Relaxed structures from a DFT study of an O vacancy holding one H in amorphous In2O3

They can include metastable forms and reference structures, such as a clean host or a free molecule. Learned potentials proposed many of the starting structures, and made any amorphous part.

A periodic cell (1 H, 72 In and 107 O atoms, charge +1), relaxed in r2SCAN:
180
Lattice="13.4364 0 0 0 13.4364 0 0 0 13.4364" pbc="T T T"
O 13.324 5.505 -0.001
O 2.099 3.845 0.069
O 12.539 2.049 0.233
O 10.663 4.323 0.223
O 2.768 11.508 0.24
O 8.274 11.823 0.193
O 12.693 12.212 0.18
O 8.264 2.113 0.311
O 6.253 7.635 0.349
In 7.279 9.585 0.325
In 2.283 9.321 0.502
In 6.809 3.607 0.563
O 1.798 7.243 0.747
O 11.097 7.478 0.69
O 0.218 9.59 0.667
O 7.871 5.416 1.007
O 10.332 0.492 1.092
In 0.234 3.784 1.097
O 5.63 10.72 1.187
In 13.17 7.394 1.441
In 2.62 13.18 1.479
In 3.724 3.84 1.621
O 10.729 10.887 1.719
O 6.761 0.386 1.806
In 10.237 5.686 1.773
O 4.411 5.805 1.8
In 10.149 8.902 2.147
In 12.89 10.954 2.102
In 12.259 0.999 2.205
O 3.221 1.863 2.25
O 5.71 3.213 2.24
In 6.397 6.461 2.167
O 8.151 9.878 2.191
O 0.889 0.359 2.334
In 8.795 1.304 2.372
O 3.087 8.913 2.409
In 7.165 11.841 2.355
O 1.786 4.712 2.592
O 12.325 5.898 2.8
In 2.768 6.611 2.832
O 13.289 2.853 2.905
O 9.009 7.31 2.867
O 12.138 8.896 2.868
In 4.854 9.771 2.926
O 4.109 12.835 3.01
In 5.219 1.312 3.116
O 10.634 1.753 3.281
O 12.151 12.6 3.278
O 9.668 4.607 3.377
O 0.984 7.603 3.426
O 5.905 8.047 3.544
O 8.596 12.894 3.586
In 1.639 1.831 3.689
In 10.302 11.84 3.701
O 0.813 11.066 3.755
O 7.792 2.155 3.995
O 6.35 10.838 4.045
In 0.169 4.631 4.114
O 6.857 5.565 4.059
In 7.744 9.12 4.138
In 1.807 9.359 4.189
In 12.442 7.526 4.43
O 9.751 9.895 4.359
In 10.279 3.149 4.694
In 8.936 6.102 4.692
O 4.707 2.696 4.838
O 3.551 6.113 4.82
O 3.722 10.158 4.771
O 5.978 0.221 4.916
In 6.74 3.663 4.969
In 4.658 12.033 4.994
O 0.558 0.854 5.19
O 1.634 3.384 5.235
In 13.317 12.369 5.163
In 7.971 0.536 5.403
In 5.578 6.715 5.356
O 10.744 6.868 5.487
O 12.099 3.789 5.637
O 0.028 6.092 5.625
O 7.81 7.745 5.689
O 11.199 12.024 5.713
O 8.782 4.258 5.894
O 12.854 9.142 5.86
In 3.482 4.25 5.983
In 11.008 9.923 6.033
O 9.754 1.521 6.069
O 2.009 8.662 6.178
O 3.563 13.279 6.349
O 5.576 4.828 6.422
In 5.018 1.321 6.499
In 13.419 2.344 6.492
In 3.945 9.404 6.804
O 6.913 2.289 6.876
O 8.406 12.614 6.926
In 11.653 5.603 7.008
In 1.435 6.784 6.954
O 5.234 11.076 6.977
O 4.958 7.682 7.083
O 0.218 11.808 7.192
In 10.46 13.327 7.282
In 8.999 2.872 7.527
In 0.689 9.812 7.537
In 8.805 8.082 7.569
O 9.761 9.908 7.596
O 12.218 1.076 7.693
O 4.085 2.778 7.685
O 2.612 5.321 7.78
In 7.058 11.488 8.045
O 0.923 2.876 8.244
O 10.466 6.894 8.207
O 2.705 10.442 8.232
In 3.679 12.285 8.2
In 5.973 3.86 8.256
O 10.697 4.037 8.304
O 7.745 6.47 8.289
O 13.263 6.074 8.351
O 7.092 9.331 8.564
O 5.594 13.155 8.64
O 1.73 8.036 8.771
O 9.691 1.317 8.915
In 6.036 7.397 8.892
In 13.281 13.075 8.917
O 2.025 0.022 8.986
In 2.673 2.074 9.03
O 12.653 9.421 9
O 8.002 3.924 9.055
O 11.115 12.277 9.094
In 9.362 5.579 9.32
O 5.115 5.425 9.425
In 10.801 10.245 9.435
In 0.764 4.51 9.477
In 11.48 2.466 9.615
In 3.187 6.367 9.559
In 13.379 7.663 9.942
O 4.29 8.149 9.936
O 8.259 11.545 9.864
O 5.894 2.709 10.159
In 2.739 9.561 10.244
O 9.618 8.783 10.288
In 9.451 13.199 10.296
O 12.961 1.191 10.378
In 5.664 0.605 10.491
O 2.66 3.651 10.511
O 12.594 3.977 10.645
In 7.736 9.549 10.563
O 3.704 11.45 10.628
O 3.633 1.116 10.737
O 1.375 6.153 10.702
In 7.995 2.91 10.869
O 6.849 7.453 10.948
O 0.395 12.155 10.937
In 2.339 12.898 11.131
O 7.729 0.815 11.183
O 10.042 2.995 11.236
H 9.349 5.839 11.181
In 4.996 4.345 11.267
O 11.893 7.032 11.272
O 0.991 9.132 11.328
O 10.668 0.147 11.938
O 3.904 6.068 11.882
O 11.172 10.417 11.925
O 7.038 4.474 12.029
In 5.059 7.865 12.019
O 6.276 9.979 11.953
In 11.734 5.124 12.081
In 10.628 8.385 12.149
In 13.245 10.602 12.211
In 13.015 0.436 12.296
In 2.881 2.381 12.26
O 3.624 9.277 12.401
O 5.435 13.138 12.4
In 7.807 6.463 12.572
In 1.93 5.83 12.683
In 4.662 11.202 12.65
O 1.791 0.669 12.813
O 4.72 3.193 13.047
O 8.762 8.335 12.984
In 10.405 2.185 13.134
In 7.294 0.177 13.182
In 10.438 12.059 13.429

A periodic cell (1 H, 72 In and 107 O atoms, charge +1), relaxed in HSE06:
180
Lattice="13.4364 0 0 0 13.4364 0 0 0 13.4364" pbc="T T T"
O 13.338 5.487 0.002
In 10.456 12.069 0.015
O 2.105 3.849 0.058
O 12.525 2.069 0.231
O 10.626 4.376 0.197
O 8.299 11.848 0.233
O 12.698 12.244 0.184
O 8.266 2.104 0.339
O 6.213 7.62 0.346
In 7.27 9.515 0.338
O 2.824 11.515 0.317
In 6.809 3.586 0.546
In 2.315 9.341 0.537
O 1.785 7.265 0.736
O 11.161 7.519 0.693
O 0.269 9.649 0.693
O 7.77 5.405 1.002
O 10.35 0.52 1.096
In 0.259 3.777 1.095
O 5.66 10.689 1.199
In 13.198 7.433 1.464
In 2.636 13.178 1.526
In 3.716 3.816 1.597
O 10.756 10.902 1.749
O 6.773 0.358 1.809
In 10.338 5.7 1.802
O 4.371 5.781 1.788
In 12.909 10.977 2.122
In 12.255 1.005 2.203
O 5.682 3.181 2.184
In 6.332 6.421 2.163
In 10.196 8.911 2.159
O 8.182 9.833 2.174
O 0.893 0.375 2.323
O 3.213 1.861 2.262
In 7.211 11.813 2.322
In 8.8 1.292 2.382
O 3.117 8.9 2.425
O 1.779 4.708 2.588
O 12.367 5.91 2.797
In 2.761 6.593 2.841
O 9.142 7.271 2.848
O 13.287 2.859 2.896
O 12.173 8.901 2.892
In 4.885 9.751 2.933
O 4.115 12.863 3.042
In 5.244 1.309 3.108
O 10.632 1.723 3.308
O 12.17 12.615 3.295
O 9.709 4.576 3.354
O 1.012 7.615 3.44
O 5.946 8.034 3.529
O 8.612 12.878 3.582
In 1.629 1.84 3.684
In 10.326 11.854 3.712
O 0.8 11.053 3.8
O 7.751 2.131 3.978
O 6.382 10.829 4.022
In 0.18 4.625 4.119
O 6.87 5.555 4.053
In 7.767 9.128 4.13
In 1.836 9.366 4.194
In 12.462 7.522 4.446
O 9.764 9.909 4.359
In 8.963 6.077 4.649
In 10.303 3.14 4.695
O 4.725 2.722 4.813
O 3.608 6.107 4.782
O 3.747 10.162 4.764
O 5.979 0.224 4.923
In 6.759 3.662 4.979
In 4.683 12.033 4.992
O 0.588 0.855 5.198
O 1.65 3.387 5.219
In 13.325 12.384 5.187
In 7.967 0.521 5.388
In 5.607 6.708 5.355
O 10.778 6.785 5.457
O 12.114 3.772 5.638
O 0.051 6.084 5.622
O 7.856 7.734 5.648
O 11.207 12.023 5.721
O 8.788 4.235 5.866
O 12.828 9.1 5.91
In 3.487 4.282 5.96
In 11.013 9.935 6.028
O 9.729 1.517 6.068
O 2.013 8.677 6.184
O 3.593 13.284 6.349
In 4.993 1.361 6.444
O 5.581 4.828 6.419
In 13.421 2.333 6.494
In 3.951 9.414 6.798
O 6.889 2.296 6.874
O 8.394 12.616 6.922
In 11.646 5.592 7.013
In 1.398 6.806 6.98
O 5.239 11.082 6.959
O 5.013 7.725 7.054
O 0.222 11.796 7.203
In 10.444 13.331 7.282
In 8.983 2.865 7.512
In 8.775 8.072 7.546
In 0.689 9.81 7.552
O 9.765 9.868 7.58
O 12.223 1.038 7.654
O 4.068 2.783 7.665
O 2.64 5.378 7.739
In 7.038 11.509 8.055
O 0.914 2.905 8.227
In 5.949 3.855 8.248
O 10.42 6.873 8.173
O 2.73 10.444 8.244
In 3.675 12.294 8.183
O 10.675 4.024 8.298
O 7.714 6.494 8.303
O 13.247 6.061 8.362
O 7.081 9.344 8.574
O 5.575 13.085 8.711
O 1.687 8.055 8.768
O 9.684 1.312 8.911
In 6.013 7.412 8.903
In 13.255 13.077 8.916
O 2.014 0.034 8.967
In 2.656 2.086 9.004
O 7.985 3.915 9.027
O 12.639 9.421 9.004
O 11.089 12.265 9.084
In 9.33 5.576 9.299
O 5.098 5.418 9.426
In 10.791 10.238 9.4
In 0.715 4.498 9.506
In 11.427 2.478 9.642
In 3.167 6.342 9.559
O 4.249 8.129 9.937
O 8.242 11.566 9.857
In 13.372 7.681 9.958
O 5.881 2.711 10.146
O 9.612 8.85 10.334
In 2.732 9.57 10.256
In 9.441 13.202 10.302
O 12.895 1.189 10.365
In 5.65 0.608 10.511
O 2.587 3.638 10.483
In 7.718 9.577 10.555
O 3.625 1.131 10.71
O 12.54 3.992 10.655
O 1.366 6.153 10.703
O 3.658 11.444 10.689
In 7.978 2.903 10.839
O 0.379 12.176 10.938
O 6.817 7.457 10.963
H 9.335 5.809 11.139
In 2.32 12.925 11.097
O 7.712 0.825 11.189
O 10.002 2.952 11.247
In 5.019 4.354 11.266
O 11.881 7.057 11.276
O 0.979 9.166 11.315
O 10.64 0.13 11.947
O 3.893 6.053 11.878
O 7.047 4.455 12.014
In 5.033 7.855 12.019
O 6.301 9.991 11.978
O 11.188 10.413 12.013
In 11.746 5.166 12.099
In 2.863 2.395 12.224
In 10.622 8.404 12.171
In 13.25 10.626 12.23
In 13.003 0.453 12.289
O 3.63 9.278 12.423
O 5.453 13.129 12.406
In 7.772 6.448 12.583
In 1.926 5.84 12.689
In 4.671 11.205 12.667
O 1.768 0.693 12.757
O 4.702 3.191 13.005
O 8.763 8.266 13.008
In 10.393 2.205 13.144
In 7.304 0.172 13.186

A periodic cell (72 In and 108 O atoms), relaxed in r2SCAN:
180
Lattice="13.4364 0 0 0 13.4364 0 0 0 13.4364" pbc="T T T"
O 1.978 3.802 0.114
O 12.659 12.084 0.122
O 12.546 1.836 0.215
O 8.261 2.122 0.314
In 7.307 9.733 0.334
O 2.745 11.475 0.267
O 11.039 4.069 0.351
O 6.366 7.684 0.39
In 2.266 9.273 0.481
In 6.805 3.634 0.603
O 11.033 7.18 0.644
O 0.187 9.485 0.616
O 1.831 7.196 0.753
In 13.379 3.729 0.926
O 7.99 5.389 1.032
O 10.276 0.387 1.087
O 5.598 10.76 1.224
In 13.151 7.311 1.373
In 2.607 13.163 1.478
In 3.689 3.88 1.646
O 10.673 10.762 1.627
In 10.332 5.481 1.74
O 6.758 0.397 1.797
O 4.511 5.829 1.843
In 10.007 8.752 1.881
In 12.807 10.825 2.047
In 12.254 0.94 2.209
O 3.217 1.849 2.246
In 6.526 6.523 2.214
O 8.11 10.055 2.248
O 5.695 3.216 2.255
O 0.88 0.298 2.371
In 8.794 1.295 2.361
O 3.073 8.909 2.41
In 7.017 11.903 2.499
O 1.931 4.728 2.692
O 11.995 8.758 2.736
O 13.319 2.869 2.81
O 12.368 5.806 2.773
In 2.82 6.637 2.841
O 8.726 7.44 2.93
In 4.832 9.761 2.955
O 4.141 12.832 2.996
In 5.192 1.342 3.132
O 10.643 1.881 3.156
O 12.06 12.518 3.195
O 9.644 4.679 3.419
O 0.956 7.608 3.389
In 1.611 1.845 3.648
O 5.863 8.06 3.613
In 10.214 11.713 3.595
O 8.591 12.913 3.6
O 0.723 11.017 3.695
O 7.826 2.187 3.997
In 0.234 4.628 4.066
O 6.85 5.574 4.109
In 7.755 9.104 4.138
O 6.281 10.832 4.136
In 1.768 9.353 4.172
In 12.421 7.516 4.378
O 9.724 9.875 4.427
In 10.282 3.17 4.686
In 8.909 6.156 4.728
O 3.658 10.194 4.777
O 5.984 0.234 4.92
O 4.732 2.705 4.874
O 3.527 6.159 4.896
In 6.757 3.675 5.003
In 4.613 12.063 4.998
O 0.441 0.877 5.108
In 13.252 12.371 5.082
O 1.638 3.348 5.245
In 7.987 0.569 5.401
In 5.572 6.731 5.403
O 10.752 6.86 5.471
O 12.105 3.796 5.621
O 0.038 6.095 5.591
O 11.162 12.051 5.663
O 7.796 7.768 5.761
O 12.842 9.16 5.792
O 8.797 4.277 5.912
In 3.494 4.241 5.988
In 11.01 9.963 6.045
O 9.772 1.552 6.059
O 1.994 8.666 6.161
O 3.534 13.329 6.325
In 13.419 2.353 6.484
O 5.588 4.837 6.459
In 5.048 1.317 6.55
In 3.931 9.408 6.793
O 6.939 2.309 6.9
In 1.479 6.756 6.904
O 8.397 12.65 6.926
In 11.672 5.618 6.999
O 5.186 11.113 6.985
O 4.943 7.696 7.14
O 0.209 11.827 7.13
In 10.471 13.338 7.257
In 9.023 2.905 7.548
In 0.692 9.835 7.474
In 8.822 8.125 7.628
O 9.802 9.94 7.638
O 12.228 1.077 7.676
O 4.097 2.781 7.713
O 2.641 5.3 7.763
In 7.017 11.537 8.004
O 10.495 6.912 8.219
O 2.692 10.46 8.219
In 3.642 12.318 8.169
O 0.907 2.894 8.257
In 5.985 3.878 8.293
O 10.72 4.057 8.327
O 13.299 6.084 8.33
O 7.774 6.507 8.36
O 7.055 9.383 8.543
O 5.54 13.255 8.586
O 1.827 8.014 8.734
O 9.714 1.333 8.898
In 6.063 7.423 8.943
In 13.272 13.08 8.887
O 2.009 0.04 8.977
O 12.711 9.436 8.966
In 2.664 2.104 9.05
O 8.027 3.951 9.1
O 11.098 12.284 9.082
In 9.395 5.612 9.375
In 0.732 4.517 9.513
O 5.132 5.443 9.464
In 3.213 6.381 9.524
In 10.864 10.243 9.469
In 11.48 2.488 9.654
O 8.122 11.652 9.848
In 0.049 7.691 9.907
O 4.339 8.143 9.992
O 5.882 2.736 10.187
O 9.509 8.83 10.207
In 2.816 9.572 10.226
In 9.417 13.224 10.268
O 12.962 1.187 10.372
In 5.649 0.623 10.49
In 7.666 9.666 10.535
O 2.626 3.644 10.553
O 3.73 11.469 10.622
O 12.548 4.031 10.688
O 1.438 6.148 10.68
O 3.615 1.127 10.751
In 7.977 2.956 10.93
O 0.39 12.116 10.903
O 6.912 7.512 11.019
In 2.333 12.892 11.107
O 7.713 0.85 11.181
O 10.026 2.956 11.274
In 4.974 4.354 11.312
O 1.095 9.148 11.3
O 12.159 7.207 11.381
O 9.645 6.036 11.464
O 11.169 10.323 11.787
O 10.67 0.097 11.903
O 3.922 6.071 11.95
In 10.511 8.227 11.972
O 6.252 10.009 11.974
O 7.004 4.501 12.085
In 11.603 5.253 12.056
In 5.103 7.847 12.092
In 13.223 10.502 12.149
In 13.008 0.315 12.249
In 2.834 2.372 12.306
O 3.667 9.271 12.437
O 5.429 13.147 12.401
In 7.905 6.501 12.629
In 1.921 5.781 12.681
In 4.637 11.217 12.681
O 1.791 0.611 12.816
In 10.421 2.064 13.119
O 4.657 3.207 13.085
In 7.302 0.163 13.174
O 8.917 8.499 13.259
O 13.312 5.542 13.364
O 8.284 11.785 13.415
In 10.417 11.977 13.361

A periodic cell (1 H, 72 In and 107 O atoms, charge +1), relaxed in r2SCAN:
180
Lattice="13.4364 0 0 0 13.4364 0 0 0 13.4364" pbc="T T T"
O 2.15 3.835 0.051
O 10.655 4.29 0.111
O 13.405 5.478 0.081
O 8.285 11.833 0.167
O 12.693 12.19 0.159
O 12.568 2.01 0.261
O 8.315 2.076 0.341
O 6.327 7.641 0.314
In 7.286 9.639 0.348
O 2.763 11.499 0.263
In 6.859 3.586 0.532
In 2.276 9.326 0.489
O 11.191 7.327 0.61
O 0.201 9.564 0.655
O 1.811 7.253 0.76
O 7.881 5.403 0.983
O 10.361 0.442 1.138
In 0.316 3.707 1.094
O 5.616 10.734 1.212
In 13.185 7.368 1.502
In 2.621 13.192 1.472
In 3.76 3.832 1.596
In 10.263 5.624 1.728
O 4.395 5.811 1.737
O 10.712 10.839 1.677
O 6.759 0.386 1.802
In 10.087 8.841 1.958
In 6.378 6.457 2.106
In 12.858 10.893 2.098
O 5.729 3.201 2.192
O 8.143 9.921 2.244
In 12.28 0.968 2.252
O 3.218 1.878 2.251
O 0.904 0.342 2.374
In 8.8 1.274 2.397
O 3.068 8.897 2.408
In 7.11 11.858 2.407
O 1.782 4.708 2.585
In 2.761 6.612 2.807
O 9.088 7.246 2.805
O 12.048 8.841 2.839
O 13.299 2.839 2.904
O 12.259 5.904 2.872
In 4.831 9.764 2.938
O 4.123 12.858 2.992
In 5.232 1.329 3.113
O 10.641 1.69 3.323
O 9.653 4.501 3.292
O 12.125 12.541 3.262
O 0.937 7.567 3.442
O 5.921 8.051 3.499
O 8.578 12.882 3.612
In 1.652 1.848 3.711
In 10.264 11.783 3.658
O 0.766 11.026 3.753
O 7.773 2.139 3.993
O 6.825 5.529 3.977
In 0.158 4.658 4.103
O 6.309 10.837 4.079
In 7.741 9.158 4.167
In 1.778 9.33 4.175
In 8.899 6.024 4.547
In 12.314 7.545 4.478
O 9.726 9.908 4.455
In 10.288 3.124 4.696
O 3.667 10.185 4.743
O 4.71 2.725 4.815
O 3.567 6.127 4.765
O 5.97 0.238 4.926
In 6.74 3.662 4.961
In 4.607 12.073 4.974
In 13.302 12.38 5.135
O 0.53 0.87 5.182
O 1.631 3.409 5.242
In 5.59 6.734 5.299
In 7.962 0.553 5.432
O 12.128 3.776 5.534
O 10.603 6.832 5.637
O 7.782 7.655 5.592
O 13.375 6.117 5.656
O 11.163 12.119 5.705
O 8.777 4.277 5.849
O 12.748 9.135 5.886
In 3.49 4.286 5.954
O 9.715 1.563 6.112
In 10.979 10.088 6.127
O 1.968 8.663 6.165
O 3.521 13.362 6.317
O 5.596 4.869 6.388
In 5.011 1.365 6.493
In 13.389 2.362 6.487
In 3.913 9.442 6.771
O 6.91 2.334 6.89
O 5.16 11.152 6.904
In 1.405 6.779 6.953
O 4.96 7.737 7.008
O 8.397 12.621 6.953
In 11.693 5.478 7.096
O 0.205 11.774 7.147
In 9.191 7.704 7.202
In 10.439 13.386 7.303
In 0.656 9.789 7.532
In 9.054 3.003 7.558
O 9.693 9.685 7.621
O 12.261 1.015 7.687
O 4.059 2.825 7.659
O 2.668 5.368 7.72
In 6.997 11.536 8.037
O 10.969 3.752 8.075
In 3.652 12.314 8.139
In 5.988 3.919 8.221
O 2.688 10.463 8.227
O 0.832 2.917 8.274
O 13.312 6.053 8.394
O 10.522 6.636 8.406
O 7.798 6.723 8.351
O 5.577 13.165 8.633
O 1.715 8.065 8.745
O 6.679 9.602 8.744
In 6.022 7.556 8.822
O 2.008 0.03 8.948
In 13.283 12.996 8.903
O 9.71 1.363 8.973
In 2.626 2.103 8.977
O 8.049 4.086 9.047
O 12.587 9.448 9.001
O 11.124 12.252 9.063
O 5.163 5.47 9.418
In 10.679 10.221 9.447
In 11.638 2.406 9.49
In 3.197 6.333 9.542
In 0.707 4.505 9.595
In 9.134 6.095 9.842
O 8.443 11.494 9.826
In 13.411 7.713 9.925
O 4.264 8.117 9.944
O 5.85 2.709 10.08
In 2.773 9.577 10.23
In 9.492 13.209 10.306
O 13.027 1.164 10.379
O 9.543 8.701 10.375
In 5.628 0.597 10.488
O 2.598 3.655 10.481
In 7.683 9.604 10.531
O 3.711 11.464 10.648
O 3.61 1.133 10.68
In 7.896 2.88 10.719
O 12.496 3.982 10.735
O 1.396 6.179 10.737
O 0.403 12.143 10.922
O 6.892 7.496 10.961
In 2.335 12.912 11.093
O 7.714 0.81 11.158
O 9.959 2.928 11.242
In 5.064 4.379 11.26
O 11.973 7.16 11.292
O 1.028 9.162 11.316
H 10.045 3.877 11.424
O 3.946 6.057 11.894
O 11.156 10.45 11.882
O 10.68 0.22 11.959
O 7.091 4.416 12.003
In 5.094 7.863 12.015
O 6.29 10.019 11.992
In 2.913 2.386 12.22
In 11.85 5.314 12.167
In 10.633 8.425 12.181
In 13.24 10.591 12.19
In 13.047 0.423 12.304
O 3.651 9.266 12.415
O 5.42 13.158 12.405
In 7.945 6.488 12.573
In 1.994 5.844 12.71
In 4.649 11.209 12.665
O 1.819 0.671 12.804
O 4.751 3.174 12.996
In 7.29 0.177 13.178
In 10.444 2.131 13.212
O 8.911 8.421 13.304
In 10.442 12.058 13.415

A periodic cell (1 H, 72 In and 107 O atoms, charge +1), relaxed in HSE06:
180
Lattice="13.4364 0 0 0 13.4364 0 0 0 13.4364" pbc="T T T"
O 2.137 3.841 0.032
In 10.459 12.062 0.01
O 10.645 4.329 0.094
O 13.396 5.465 0.056
O 8.307 11.869 0.244
O 12.699 12.214 0.163
O 12.558 2.026 0.253
O 6.272 7.618 0.315
O 2.817 11.498 0.337
O 8.334 2.058 0.382
In 7.26 9.547 0.372
In 6.891 3.569 0.521
In 2.308 9.336 0.524
O 11.239 7.408 0.625
O 1.797 7.263 0.743
O 0.252 9.617 0.685
O 7.804 5.407 0.962
In 0.322 3.718 1.09
O 10.394 0.455 1.156
O 5.641 10.706 1.23
In 3.761 3.805 1.546
In 13.21 7.41 1.515
In 2.631 13.19 1.507
In 10.366 5.641 1.74
O 4.362 5.778 1.735
O 10.736 10.854 1.717
O 6.771 0.362 1.815
In 10.133 8.853 1.984
O 5.718 3.165 2.127
In 6.325 6.422 2.097
In 12.875 10.905 2.128
O 8.167 9.856 2.229
In 12.283 0.972 2.256
O 3.208 1.886 2.251
O 0.908 0.359 2.363
In 8.812 1.255 2.412
O 3.102 8.875 2.421
In 7.176 11.826 2.359
O 1.76 4.713 2.575
In 2.754 6.591 2.811
O 9.219 7.202 2.782
O 13.297 2.844 2.887
O 12.307 5.921 2.861
O 12.084 8.856 2.873
In 4.862 9.746 2.944
O 4.112 12.894 3.022
In 5.243 1.326 3.09
O 9.715 4.491 3.271
O 12.151 12.55 3.287
O 10.646 1.651 3.359
O 0.966 7.585 3.446
O 5.955 8.038 3.489
O 8.592 12.868 3.617
In 1.642 1.86 3.7
In 10.293 11.808 3.683
O 0.763 11.015 3.797
O 7.785 2.139 3.993
O 6.844 5.52 3.965
O 6.346 10.838 4.049
In 0.168 4.652 4.104
In 7.751 9.177 4.176
In 1.813 9.338 4.176
O 9.729 9.931 4.449
In 8.928 6.009 4.504
In 12.342 7.542 4.49
In 10.296 3.113 4.689
O 3.613 6.123 4.736
O 3.698 10.197 4.728
O 4.729 2.756 4.776
O 5.975 0.258 4.918
In 6.756 3.664 4.961
In 4.642 12.079 4.964
O 0.548 0.871 5.187
O 1.649 3.413 5.22
In 13.314 12.386 5.162
In 5.619 6.73 5.294
In 7.957 0.548 5.426
O 12.14 3.762 5.515
O 10.624 6.804 5.628
O 7.827 7.641 5.55
O 13.395 6.11 5.652
O 11.174 12.103 5.728
O 8.79 4.269 5.821
In 3.491 4.318 5.931
O 12.736 9.106 5.928
O 9.696 1.557 6.125
In 10.979 10.071 6.114
O 1.981 8.683 6.164
O 3.556 13.367 6.314
In 4.985 1.413 6.425
O 5.599 4.872 6.38
In 13.374 2.35 6.48
In 3.922 9.461 6.759
O 6.885 2.344 6.876
O 5.176 11.163 6.881
In 1.374 6.815 6.977
O 5.019 7.789 6.973
O 8.379 12.637 6.967
In 11.69 5.469 7.089
In 9.189 7.666 7.184
O 0.214 11.772 7.167
In 10.422 13.385 7.307
In 9.054 3.016 7.537
O 4.039 2.836 7.63
O 9.694 9.641 7.591
In 0.647 9.793 7.552
O 12.247 1.001 7.679
O 2.678 5.428 7.698
O 10.983 3.722 8.03
In 6.981 11.551 8.062
In 3.659 12.323 8.119
O 0.831 2.926 8.241
In 5.972 3.909 8.207
O 2.725 10.47 8.233
O 13.29 6.055 8.39
O 10.469 6.57 8.39
O 7.772 6.776 8.369
O 1.624 8.126 8.724
O 5.561 13.091 8.717
In 5.996 7.595 8.829
O 6.63 9.639 8.797
O 2.003 0.036 8.931
In 2.615 2.106 8.945
In 13.262 12.998 8.909
O 9.691 1.394 9.017
O 8.037 4.079 9.012
O 12.545 9.461 9.008
O 11.096 12.255 9.055
O 5.161 5.443 9.425
In 10.643 10.226 9.409
In 11.614 2.41 9.482
In 0.68 4.506 9.57
In 3.201 6.267 9.565
In 9.088 6.087 9.839
O 8.45 11.5 9.824
In 13.379 7.735 9.935
O 4.202 8.081 9.932
O 5.856 2.696 10.059
In 2.753 9.577 10.233
In 9.485 13.21 10.317
O 12.963 1.147 10.377
O 2.536 3.645 10.438
O 9.532 8.759 10.394
In 5.614 0.601 10.518
In 7.667 9.621 10.553
O 3.601 1.148 10.654
In 7.907 2.849 10.663
O 12.482 3.977 10.699
O 1.387 6.182 10.717
O 3.661 11.444 10.717
O 0.394 12.155 10.924
O 6.838 7.509 10.974
In 2.322 12.931 11.059
O 7.702 0.809 11.174
O 9.915 2.98 11.307
In 5.107 4.367 11.262
O 11.934 7.143 11.275
O 1.004 9.185 11.305
H 9.921 3.899 11.615
O 3.929 6.021 11.88
O 10.645 0.21 11.978
O 7.109 4.358 11.99
In 5.054 7.833 12.017
O 6.321 10.051 12.032
O 11.166 10.44 11.972
In 11.859 5.294 12.134
In 2.879 2.405 12.175
In 10.623 8.428 12.184
In 13.241 10.609 12.21
In 13.05 0.433 12.307
O 3.654 9.256 12.433
O 5.433 13.15 12.418
In 7.935 6.472 12.556
In 1.971 5.85 12.699
In 4.657 11.206 12.681
O 1.804 0.686 12.755
O 4.716 3.164 12.953
In 7.294 0.173 13.192
In 10.443 2.118 13.219
O 8.884 8.36 13.271
